Relaxed crystal structures

Na3BP2O8 (C2/c), relaxed in r2SCAN:
{"group": "C2/c", "cell": {"a": 12.571, "b": 10.264, "c": 10.155, "beta": 92.27}, "sites": [["Na", "4e", 0, 0.0402, 0.25], ["Na", "4e", 0, 0.649, 0.25], ["Na", "8f", 0.0877, 0.3854, 0.3808], ["Na", "8f", 0.2467, 0.3909, 0.7317], ["B", "8f", 0.1343, 0.1104, 0.9988], ["P", "8f", 0.0857, 0.142, 0.542], ["P", "8f", 0.1599, 0.3707, 0.0614], ["O", "8f", 0.035, 0.1235, 0.9197], ["O", "8f", 0.0955, 0.1606, 0.3956], ["O", "8f", 0.0968, 0.4412, 0.1625], ["O", "8f", 0.1298, 0.401, 0.9197], ["O", "8f", 0.1316, 0.2503, 0.6248], ["O", "8f", 0.1349, 0.0059, 0.588], ["O", "8f", 0.1514, 0.2196, 0.0902], ["O", "8f", 0.2193, 0.0954, 0.9055]]}

Li3BP2O8 (C2/c), relaxed in r2SCAN:
{"group": "C2/c", "cell": {"a": 12.412, "b": 9.646, "c": 9.677, "beta": 99.58}, "sites": [["Li", "4e", 0, 0.0757, 0.25], ["Li", "4e", 0, 0.6588, 0.25], ["Li", "8f", 0.066, 0.3932, 0.3669], ["Li", "8f", 0.2094, 0.4071, 0.7668], ["B", "8f", 0.1422, 0.0931, 0.9905], ["P", "8f", 0.0783, 0.1581, 0.5576], ["P", "8f", 0.1595, 0.3721, 0.0705], ["O", "8f", 0.0352, 0.1063, 0.9038], ["O", "8f", 0.0647, 0.1956, 0.4042], ["O", "8f", 0.1, 0.4266, 0.183], ["O", "8f", 0.1093, 0.4121, 0.9224], ["O", "8f", 0.1204, 0.2719, 0.657], ["O", "8f", 0.1512, 0.0249, 0.5897], ["O", "8f", 0.1724, 0.2104, 0.0864], ["O", "8f", 0.2209, 0.0711, 0.8948]]}

Li2PO3F (R-3), relaxed in r2SCAN:
{"group": "R-3", "cell": {"a": 13.554, "c": 9.11}, "sites": [["P", "18f", 0.1862, 0.9865, 0.7509], ["Li", "18f", 0.1847, 0.9808, 0.4178], ["Li", "18f", 0.185, 0.9844, 0.0837], ["O", "18f", 0.2169, 0.1098, 0.7499], ["F", "18f", 0.3121, 0.9957, 0.7499], ["O", "18f", 0.1338, 0.9251, 0.892], ["O", "18f", 0.1322, 0.9223, 0.6115]]}

Li3Be2(PO4)F4 (R3), relaxed in r2SCAN:
{"group": "R3", "cell": {"a": 12.994, "c": 8.739}, "sites": [["P", "9b", 0.1963, 0.9876, 0.75], ["Li", "9b", 0.8045, 0.0245, 0.252], ["Be", "9b", 0.206, 0.9847, 0.4308], ["Be", "9b", 0.813, 0.0144, 0.905], ["Li", "9b", 0.1815, 0.9743, 0.0899], ["Li", "9b", 0.8072, 0.0146, 0.5803], ["O", "9b", 0.2068, 0.1105, 0.7642], ["O", "9b", 0.3211, 0.0024, 0.7573], ["O", "9b", 0.1211, 0.9071, 0.8817], ["O", "9b", 0.1388, 0.9334, 0.5944], ["F", "9b", 0.7914, 0.8761, 0.2931], ["F", "9b", 0.6588, 0.0156, 0.2451], ["F", "9b", 0.8777, 0.0621, 0.062], ["F", "9b", 0.8827, 0.1194, 0.4182]]}

Li3Be2(PO4)F4 (P-4), relaxed in r2SCAN:
{"group": "P-4", "cell": {"a": 4.331, "c": 7.518}, "sites": [["P", "1a", 0, 0, 0], ["Li", "1b", 0, 0, 0.5], ["Li", "1c", 0.5, 0.5, 0], ["Li", "1d", 0.5, 0.5, 0.5], ["Be", "2g", 0, 0.5, 0.2392], ["O", "4h", 0.168, 0.2463, 0.1128], ["F", "4h", 0.2136, 0.6884, 0.3643]]}

Li3Be2(PO4)F4 (I-4), no spin, relaxed in r2SCAN:
{"group": "I-4", "cell": {"a": 6.22, "c": 14.645}, "sites": [["P", "2a", 0, 0, 0], ["P", "2c", 0, 0.5, 0.25], ["Li", "2b", 0, 0, 0.5], ["Li", "2d", 0, 0.5, 0.75], ["Li", "4e", 0, 0, 0.2527], ["Li", "4f", 0, 0.5, -0.0173], ["Be", "8g", 0.2275, 0.2651, 0.1213], ["O", "8g", 0.1968, 0.0518, 0.0601], ["O", "8g", 0.2053, 0.5349, 0.3069], ["F", "8g", 0.258, 0.0379, 0.5577], ["F", "8g", 0.2432, 0.5566, 0.8236]]}

Li3Be2(PO4)F4 (C2), no spin, relaxed in r2SCAN:
{"group": "I2", "cell": {"a": 6.316, "b": 6.436, "c": 6.369, "beta": 94.65}, "sites": [["P", "2a", 0, 0, 0], ["Li", "2b", 0.5, 0.8117, 0], ["Be", "4c", 0.3561, 0.1509, 0.2581], ["Li", "4c", 0.2593, 0.3965, 0.8863], ["O", "4c", 0.9929, 0.8615, 0.1988], ["O", "4c", 0.2006, 0.1381, 0.0319], ["F", "4c", 0.5064, 0.9627, 0.2452], ["F", "4c", 0.716, 0.6311, 0.9455]]}

Li3Be2(PO4)F4 (I-4), relaxed in r2SCAN:
{"group": "I-4", "cell": {"a": 6.22, "c": 14.645}, "sites": [["P", "2a", 0, 0, 0], ["P", "2c", 0, 0.5, 0.25], ["Li", "2b", 0, 0, 0.5], ["Li", "2d", 0, 0.5, 0.75], ["Li", "4e", 0, 0, 0.2526], ["Li", "4f", 0, 0.5, -0.0176], ["Be", "8g", 0.2274, 0.2651, 0.1213], ["O", "8g", 0.1968, 0.0518, 0.06], ["O", "8g", 0.2054, 0.535, 0.3069], ["F", "8g", 0.258, 0.0379, 0.5577], ["F", "8g", 0.2431, 0.5566, 0.8237]]}

Li3Be2(PO4)F4 (I-4), relaxed in r2SCAN:
{"group": "I-4", "cell": {"a": 6.082, "c": 15.183}, "sites": [["P", "2a", 0, 0, 0], ["P", "2c", 0, 0.5, 0.25], ["Li", "2b", 0, 0, 0.5], ["Li", "2d", 0, 0.5, 0.75], ["Li", "8g", 0.2584, 0.7591, 0.1245], ["Be", "8g", 0.2358, 0.2614, 0.1237], ["O", "8g", 0.1985, 0.0478, 0.0599], ["O", "8g", 0.2057, 0.5289, 0.3084], ["F", "8g", 0.2362, 0.0211, 0.571], ["F", "8g", 0.2213, 0.5424, 0.8274]]}
